Relaxed structures: P63/mmc Na3Sb(10-10) on Pnma YScO3(110)

1 cell of Na3Sb(10-10) on 1 of YScO3(110), with [1-210] along [001]; the film is strained by +3.3% and +2.2% in the plane and −0.9% along its normal. The learned potential PET-MAD placed the film on the substrate, for up to three pairs of terminations. DFT then relaxed up to 6 Å on each side of the interface, with the rest of the substrate held and the rest of the film rigid, and the same atoms of each slab alone.

The interface (30 Na, 48 O, 10 Sb, 16 Sc and 16 Y atoms), relaxed in r2SCAN+rVV10:
120
Lattice="5.4169 0 0 0 9.7409 0 0 0 56" pbc="T T F"
Y 5.351 0.507 7.518
O 0.87 8.279 7.605
O 3.27 0.289 7.685
O 4.695 2.626 8.019
Sc 2.883 2.087 8.686
Sc 0.089 6.872 8.716
O 1.099 0.922 9.275
Y 2.494 8.783 9.393
O 2.053 3.748 9.471
O 4.571 5.413 9.799
O 1.664 6.723 9.851
O 4.662 8.279 9.912
Y 5.416 3.352 10.004
O 3.737 1.365 10.343
Sc 2.766 5.18 10.773
Sc 0 0.304 10.99
O 1.646 8.969 11.492
O 0.691 2.084 11.815
Y 0.113 6.918 11.776
O 3.753 3.736 11.994
O 1.099 4.944 12.104
O 3.413 6.603 12.299
Y 2.809 1.744 12.365
O 4.366 9.477 12.637
Sc 0 3.511 13.194
Sc 2.708 8.382 13.194
O 1.025 7.305 13.774
O 2.006 0.429 14.087
Y 2.606 5.322 14.056
O 4.392 2.051 14.304
O 1.683 3.296 14.398
Y 5.314 0.025 14.645
O 4.715 4.917 14.615
O 3.734 7.782 14.927
Sc 2.708 1.835 15.508
Sc 0 6.705 15.508
O 1.683 5.629 16.088
Y 0.102 3.646 16.37
O 0.702 8.494 16.401
O 3.734 0.374 16.618
O 1.025 1.619 16.712
O 3.41 3.241 16.929
Y 2.811 8.089 16.959
O 4.392 6.106 17.241
Sc 0 0.159 17.822
Sc 2.708 5.029 17.822
O 1.025 3.952 18.402
Y 2.606 1.969 18.684
O 2.006 6.817 18.715
O 4.392 8.439 18.932
O 1.683 9.684 19.026
O 4.715 1.565 19.243
Y 5.314 6.413 19.273
O 3.734 4.43 19.555
Sc 0 3.353 20.136
Sc 2.708 8.223 20.136
O 1.649 2.245 20.701
Y 0.108 0.244 20.939
O 0.708 5.125 21.042
O 3.797 6.79 21.252
O 1.042 7.981 21.319
O 3.413 9.636 21.512
Y 2.828 4.8 21.624
O 4.333 2.803 21.839
Sc 2.711 1.674 22.363
Sc 0.073 6.535 22.497
O 1.049 0.592 22.943
Y 2.719 8.346 23.325
O 1.986 3.448 23.406
O 4.396 5.084 23.602
O 1.843 6.275 23.555
Y 5.231 2.978 23.89
O 4.784 7.974 23.885
O 3.826 0.999 24.047
Sc 0.174 9.71 24.604
Sc 2.75 4.771 24.759
O 1.916 9.007 25.314
Na 0.008 6.486 25.388
O 0.709 1.735 25.559
O 3.779 3.309 25.628
Y 2.758 1.379 25.912
Na 5.386 2.973 27.233
Sb 1.64 5.458 27.544
Na 1.614 8.477 27.506
Sb 3.958 0.452 28.801
Na 4.201 6.831 28.75
Na 3.352 3.594 29.23
Na 1.23 0.553 30.312
Na 1.22 5.536 30.501
Sb 3.954 5.274 31.948
Na 3.955 2.024 31.963
Na 3.953 8.525 31.962
Sb 1.246 0.404 33.493
Na 1.245 3.654 33.478
Na 1.247 6.895 33.478
Na 3.954 0.404 34.995
Na 3.954 5.274 34.992
Na 1.247 2.024 36.51
Sb 1.246 5.274 36.495
Na 1.245 8.525 36.509
Sb 3.954 0.404 38.039
Na 3.953 3.654 38.024
Na 3.955 6.895 38.024
Na 1.246 0.404 39.542
Na 1.246 5.274 39.538
Sb 3.954 5.274 41.041
Na 3.955 2.024 41.056
Na 3.953 8.525 41.055
Sb 1.246 0.404 42.586
Na 1.245 3.654 42.571
Na 1.247 6.895 42.571
Na 3.955 0.394 44.053
Na 3.955 5.269 44.108
Na 1.238 2.018 45.545
Na 1.243 8.525 45.544
Sb 1.244 5.276 45.759
Na 3.948 3.56 46.988
Na 3.959 6.988 46.99
Sb 3.96 0.406 47.089
Na 1.252 0.414 48.527

The strained slab of P63/mmc Na3Sb(10-10) alone (30 Na and 10 Sb atoms), relaxed in r2SCAN+rVV10:
40
Lattice="5.4169 0 0 0 9.7409 0 0 0 35.84" pbc="T T F"
Na 3.958 5.247 6.663
Sb 1.25 5.24 8.099
Na 1.26 2.092 8.197
Na 1.249 8.387 8.194
Sb 3.957 0.372 9.432
Na 3.963 3.619 9.642
Na 3.963 6.857 9.64
Na 1.248 0.352 11.07
Na 1.251 5.212 11.133
Na 3.96 1.99 12.613
Sb 3.959 5.241 12.598
Na 3.958 8.492 12.612
Sb 1.251 0.37 14.143
Na 1.249 3.62 14.128
Na 1.251 6.861 14.128
Na 3.959 0.37 15.646
Na 3.959 5.241 15.642
Sb 1.25 5.241 17.145
Na 1.252 1.99 17.16
Na 1.249 8.492 17.159
Sb 3.959 0.37 18.689
Na 3.958 3.62 18.674
Na 3.96 6.861 18.675
Na 1.25 0.37 20.192
Na 1.25 5.241 20.189
Na 3.96 1.99 21.706
Sb 3.959 5.241 21.691
Na 3.958 8.492 21.705
Sb 1.251 0.37 23.236
Na 1.249 3.62 23.221
Na 1.251 6.861 23.221
Na 3.96 0.36 24.703
Na 3.959 5.235 24.758
Na 1.243 1.984 26.195
Na 1.248 8.491 26.194
Sb 1.249 5.242 26.409
Na 3.953 3.527 27.638
Na 3.964 6.954 27.641
Sb 3.965 0.372 27.739
Na 1.256 0.38 29.177

The interface (30 Na, 48 O, 10 Sb, 16 Sc and 16 Y atoms), relaxed in r2SCAN+rVV10:
120
Lattice="5.4169 0 0 0 9.7409 0 0 0 56" pbc="T T F"
O 0.704 5.636 7.39
O 3.444 7.277 7.921
Y 2.659 5.24 7.956
O 3.901 3.228 8.1
Sc 5.254 6.801 8.639
Sc 2.573 2.067 8.919
O 1.339 0.5 9.139
O 1.793 3.787 9.609
Y 2.679 8.495 9.621
O 4.268 5.472 9.873
Y 5.088 3.46 10.034
O 1.553 6.61 9.974
O 4.783 8.318 10.135
O 3.813 1.438 10.342
Sc 0.12 0.326 10.897
Sc 2.597 5.182 11.072
O 1.699 8.982 11.632
O 0.749 2.133 11.789
Y 0.076 7.031 11.867
O 3.719 3.709 12.078
O 1.009 5.007 12.308
Y 2.847 1.656 12.449
O 3.377 6.596 12.416
O 4.395 9.485 12.699
Sc 0 3.511 13.307
Sc 2.708 8.382 13.307
O 1.025 7.305 13.887
O 2.006 0.429 14.2
Y 2.606 5.322 14.17
O 4.392 2.051 14.417
O 1.683 3.296 14.511
O 4.715 4.917 14.728
Y 5.314 0.025 14.759
O 3.734 7.782 15.041
Sc 2.708 1.835 15.621
Sc 0 6.705 15.621
O 1.683 5.629 16.201
Y 0.102 3.646 16.484
O 0.702 8.494 16.514
O 3.734 0.374 16.731
O 1.025 1.619 16.825
O 3.41 3.241 17.042
Y 2.811 8.089 17.073
O 4.392 6.106 17.355
Sc 0 0.159 17.935
Sc 2.708 5.029 17.935
O 1.025 3.952 18.515
Y 2.606 1.969 18.798
O 2.006 6.817 18.828
O 4.392 8.439 19.045
O 1.683 9.684 19.139
O 4.715 1.565 19.356
Y 5.314 6.413 19.387
O 3.734 4.43 19.669
Sc 0 3.353 20.249
Sc 2.708 8.223 20.249
O 1.686 2.273 20.835
Y 0.1 0.354 21.127
O 0.716 5.144 21.152
O 3.778 6.752 21.3
O 1.033 8.072 21.531
O 3.396 9.621 21.622
Y 2.835 4.739 21.684
O 4.467 2.682 21.979
Sc 2.784 1.661 22.549
Sc 5.401 6.558 22.547
O 0.935 0.744 23.278
O 2.164 3.412 23.462
O 4.397 5.019 23.545
Y 2.547 8.442 23.483
O 1.725 6.336 23.707
Y 0.093 3.166 24.018
O 4.625 7.858 24.062
O 3.56 0.744 24.175
Sc 2.731 4.986 24.825
Sc 5.264 9.649 24.763
O 1.445 8.583 25.484
O 0.958 4.491 25.626
Y 0.268 6.539 25.731
Na 2.262 1.172 25.96
O 3.652 6.069 26.191
Sb 4.791 1.64 27.243
Na 2.969 7.98 27.166
Na 4.011 4.724 27.905
Na 1.319 3.248 28.901
Sb 1.08 6.402 29.089
Na 0.868 9.496 29.12
Na 3.917 1.575 30.359
Na 3.818 6.634 30.503
Sb 1.186 1.529 31.982
Na 1.185 4.78 31.996
Na 1.187 8.019 31.997
Na 3.895 3.15 33.511
Sb 3.894 6.399 33.526
Na 3.893 9.649 33.511
Na 1.186 1.529 35.026
Na 1.186 6.399 35.029
Sb 3.894 1.529 36.528
Na 3.893 4.78 36.542
Na 3.896 8.019 36.543
Na 1.187 3.15 38.058
Sb 1.186 6.399 38.073
Na 1.185 9.649 38.058
Na 3.894 1.529 39.572
Na 3.894 6.399 39.575
Sb 1.186 1.529 41.075
Na 1.185 4.78 41.089
Na 1.187 8.019 41.09
Na 3.895 3.15 42.604
Sb 3.894 6.399 42.619
Na 3.893 9.649 42.604
Na 1.186 1.523 44.141
Na 1.187 6.389 44.087
Na 3.892 4.78 45.577
Na 3.887 8.013 45.578
Sb 3.893 1.531 45.793
Na 1.191 3.243 47.024
Na 1.18 9.556 47.021
Sb 1.192 6.401 47.122
Na 3.9 6.409 48.561
